Relaxed surfaces of InTaF6 (Fm-3m)

Miller indices refer to the conventional cell with roughly a = 9.4 Å. A slab's termination, or an adsorbate's site, needn't be the most stable one. Unless it was free, the lattice is the bulk crystal's, which may come from another functional.

A (100) slab (18 F, 3 In and 3 Ta atoms), relaxed in r2SCAN:
24
Lattice="6.6313 0 0 0 6.6313 0 0 0 28.0971" pbc="T T F"
F 0 0 7.622
Ta 0 0 9.493
F 1.353 1.353 9.546
F 5.278 1.353 9.546
In 3.316 3.316 9.483
F 1.353 5.278 9.546
F 5.278 5.278 9.546
F 0 0 11.417
F 3.316 3.316 12.127
In 0 0 14.049
F 1.971 1.971 14.049
F 4.66 1.971 14.049
Ta 3.316 3.316 14.049
F 1.971 4.66 14.049
F 4.66 4.66 14.049
F 3.316 3.316 15.97
F 0 0 16.681
Ta 0 0 18.604
F 1.353 1.353 18.552
F 5.278 1.353 18.552
In 3.316 3.316 18.614
F 1.353 5.278 18.552
F 5.278 5.278 18.552
F 0 0 20.476

A (210) slab (30 F, 5 In and 5 Ta atoms), relaxed in r2SCAN with the first 20 atoms held:
40
Lattice="9.3781 0 0 -4.689 10.485 0 0 0 26.7039" pbc="T T F"
F -2.78 6.291 11.255
In 0 6.291 11.255
F 2.78 6.291 11.255
Ta 4.689 6.291 11.255
F 4.689 0.854 11.644
F 4.689 7.999 12.109
F 0 8.777 12.498
F 4.689 5.437 12.963
In 0 0 13.352
F 2.78 0 13.352
Ta 4.689 0 13.352
F 6.599 0 13.352
F 0 5.048 13.741
F 4.689 1.708 14.206
F 0 2.486 14.595
F 0 9.631 15.06
Ta 0 4.194 15.449
F 1.91 4.194 15.449
In 4.689 4.194 15.449
F 7.469 4.194 15.449
F 0 1.604 8.126
F 0 4.268 8.752
In 4.689 2.323 9.423
F 4.689 6.992 9.52
Ta 0 2.626 9.691
F 1.922 2.619 9.744
F 7.456 2.619 9.744
F 4.689 4.485 10.508
F 0 1.086 10.831
F 0 3.723 11.293
F 4.689 6.762 15.411
F 4.689 9.399 15.873
F 0 6 16.195
F -2.767 7.866 16.959
F 2.767 7.866 16.959
Ta 4.689 7.859 17.013
F 0 3.493 17.184
In 0 8.162 17.281
F 4.689 6.217 17.952
F 4.689 8.881 18.578

A (320) slab (48 F, 8 In and 8 Ta atoms), relaxed in r2SCAN with the first 32 atoms held:
64
Lattice="9.3781 0 0 -4.689 16.9066 0 0 0 27.1812" pbc="T T F"
F 4.689 1.059 11.352
F 4.689 14.594 11.399
In 0 6.503 11.64
F 2.78 6.503 11.64
Ta 4.689 6.503 11.64
F 6.599 6.503 11.64
F 4.689 11.946 11.928
F 0 15.318 11.881
F 4.689 8.091 12.699
F 0 11.463 12.652
In 0 0 12.94
F 2.78 0 12.94
Ta 4.689 0 12.94
F 6.599 0 12.94
F 4.689 5.443 13.229
F 0 8.815 13.182
F 4.689 1.589 14
F 0 4.961 13.953
F -1.91 10.404 14.241
Ta 0 10.404 14.241
F 1.91 10.404 14.241
In 4.689 10.404 14.241
F 0 2.313 14.482
F 0 15.847 14.529
F 0 11.993 15.3
F 4.689 15.365 15.253
Ta 0 3.902 15.541
F 1.91 3.902 15.541
In 4.689 3.902 15.541
F 7.469 3.902 15.541
F 0 9.345 15.83
F 4.689 12.717 15.783
F 0 2.257 7.945
F 4.689 14.063 8.772
F 0 4.822 8.898
In 4.689 2.825 9.309
F 4.689 11.428 9.299
Ta 0 3.076 9.625
F 1.922 3.064 9.675
F 7.456 3.064 9.675
F 4.689 7.396 9.999
Ta 4.689 13.001 10.318
F -2.759 13.018 10.4
F 2.759 13.018 10.4
In 0 13.029 10.496
F 0 1.412 10.57
F 4.689 4.795 10.682
F 0 3.97 11.351
F 4.689 6.434 15.83
F 0 5.609 16.499
F 4.689 8.992 16.611
In 0 14.282 16.685
F -2.759 14.293 16.781
F 2.759 14.293 16.781
Ta 4.689 14.31 16.863
F 0 3.008 17.183
F 2.767 7.34 17.506
F 6.611 7.34 17.506
Ta 4.689 7.328 17.556
In 0 7.579 17.872
F 4.689 15.883 17.882
F 4.689 5.582 18.283
F 4.689 13.248 18.409
F 4.689 8.147 19.236

A (110) slab (24 F, 4 In and 4 Ta atoms), relaxed in r2SCAN with the first 12 atoms held:
32
Lattice="6.6313 0 0 0 9.3781 0 0 0 27.5474" pbc="T T F"
In 0 0 12.116
F 0 2.78 12.116
Ta 0 4.689 12.116
F 0 6.599 12.116
F 1.35 4.689 13.466
F 5.281 4.689 13.466
F 1.965 0 14.081
F 4.666 0 14.081
Ta 3.316 0 15.432
F 3.316 1.91 15.432
In 3.316 4.689 15.432
F 3.316 7.469 15.432
F 1.961 0 7.742
F 4.67 0 7.742
Ta 3.316 0 9.032
In 3.316 4.689 9.041
F 3.316 1.925 9.116
F 3.316 7.454 9.116
F 1.981 0 10.431
F 4.651 0 10.431
F 1.362 4.689 10.748
F 5.27 4.689 10.748
F 1.954 0 16.799
F 4.677 0 16.799
F 1.335 4.689 17.117
F 5.296 4.689 17.117
F 0 2.764 18.431
F 0 6.614 18.431
In 0 0 18.506
Ta 0 4.689 18.515
F 1.355 4.689 19.805
F 5.277 4.689 19.805

A (100) slab (30 F, 5 In and 5 Ta atoms), relaxed in r2SCAN with the first 10 atoms held:
40
Lattice="6.6313 0 0 0 6.6313 0 0 0 37.4752" pbc="T T F"
F 3.316 3.316 15.958
F 0 0 16.828
Ta 0 0 18.738
F 1.35 1.35 18.738
F 5.281 1.35 18.738
In 3.316 3.316 18.738
F 1.35 5.281 18.738
F 5.281 5.281 18.738
F 0 0 20.647
F 3.316 3.316 21.517
F 0 0 7.762
In 3.316 3.316 9.547
Ta 0 0 9.632
F 1.352 1.352 9.69
F 5.279 1.352 9.69
F 1.352 5.279 9.69
F 5.279 5.279 9.69
F 0 0 11.563
F 3.316 3.316 12.118
F 1.97 1.97 14.028
F 4.661 1.97 14.028
F 1.97 4.661 14.028
F 4.661 4.661 14.028
In 0 0 14.11
Ta 3.316 3.316 14.05
In 0 0 23.365
F 1.97 1.97 23.447
F 4.661 1.97 23.447
Ta 3.316 3.316 23.425
F 1.97 4.661 23.447
F 4.661 4.661 23.447
F 3.316 3.316 25.357
F 0 0 25.913
Ta 0 0 27.843
F 1.352 1.352 27.785
F 5.279 1.352 27.785
F 1.352 5.279 27.785
F 5.279 5.279 27.785
In 3.316 3.316 27.928
F 0 0 29.714

A (210) slab (48 F, 8 In and 8 Ta atoms), relaxed in r2SCAN with the first 20 atoms held:
64
Lattice="9.3781 0 0 -4.689 10.485 0 0 0 32.9949" pbc="T T F"
F 0 5.048 13.741
F 4.689 1.708 14.206
F 0 2.486 14.595
F 0 9.631 15.06
Ta 0 4.194 15.449
F 1.91 4.194 15.449
In 4.689 4.194 15.449
F 7.469 4.194 15.449
F 4.689 9.242 15.838
F 0 5.902 16.303
F 4.689 6.68 16.692
F 0 3.34 17.157
F -2.78 8.388 17.546
In 0 8.388 17.546
F 2.78 8.388 17.546
Ta 4.689 8.388 17.546
F 4.689 2.951 17.935
F 4.689 10.096 18.4
F 4.689 0.389 18.789
F 4.689 7.534 19.254
F 0 1.457 8.208
F 0 4.115 8.893
In 4.689 2.368 9.63
F 4.689 5.684 9.596
Ta 0 2.451 9.786
F 1.913 2.448 9.869
F 7.465 2.448 9.869
F 0 0.884 10.904
In 0 6.006 11.339
F 0 3.509 11.425
F 4.689 7.742 11.438
F 4.689 3.904 11.533
F 2.781 5.798 11.516
F 6.597 5.798 11.516
Ta 4.689 5.862 11.47
F 4.689 0.87 11.632
F 0 8.794 12.505
F 2.782 0.03 13.333
F 6.596 0.03 13.333
In 4.689 10.421 13.323
Ta 4.689 -0.001 13.362
F 4.689 5.852 13.39
Ta 4.689 2.098 19.633
F 0 6.73 19.605
F 2.782 2.067 19.661
F 6.596 2.067 19.661
In 0 2.161 19.672
F 4.689 3.788 20.49
F 4.689 1.227 21.363
Ta 0 6.72 21.525
F -1.908 6.784 21.479
F 1.908 6.784 21.479
F 0 8.678 21.462
F 0 4.84 21.556
F 4.689 9.073 21.57
In 4.689 6.576 21.656
F 0 1.213 22.09
F -2.776 10.134 23.126
F 2.776 10.134 23.126
Ta 4.689 10.131 23.208
F 0 6.899 23.399
In 0 10.214 23.365
F 4.689 8.467 24.102
F 0 0.64 24.787
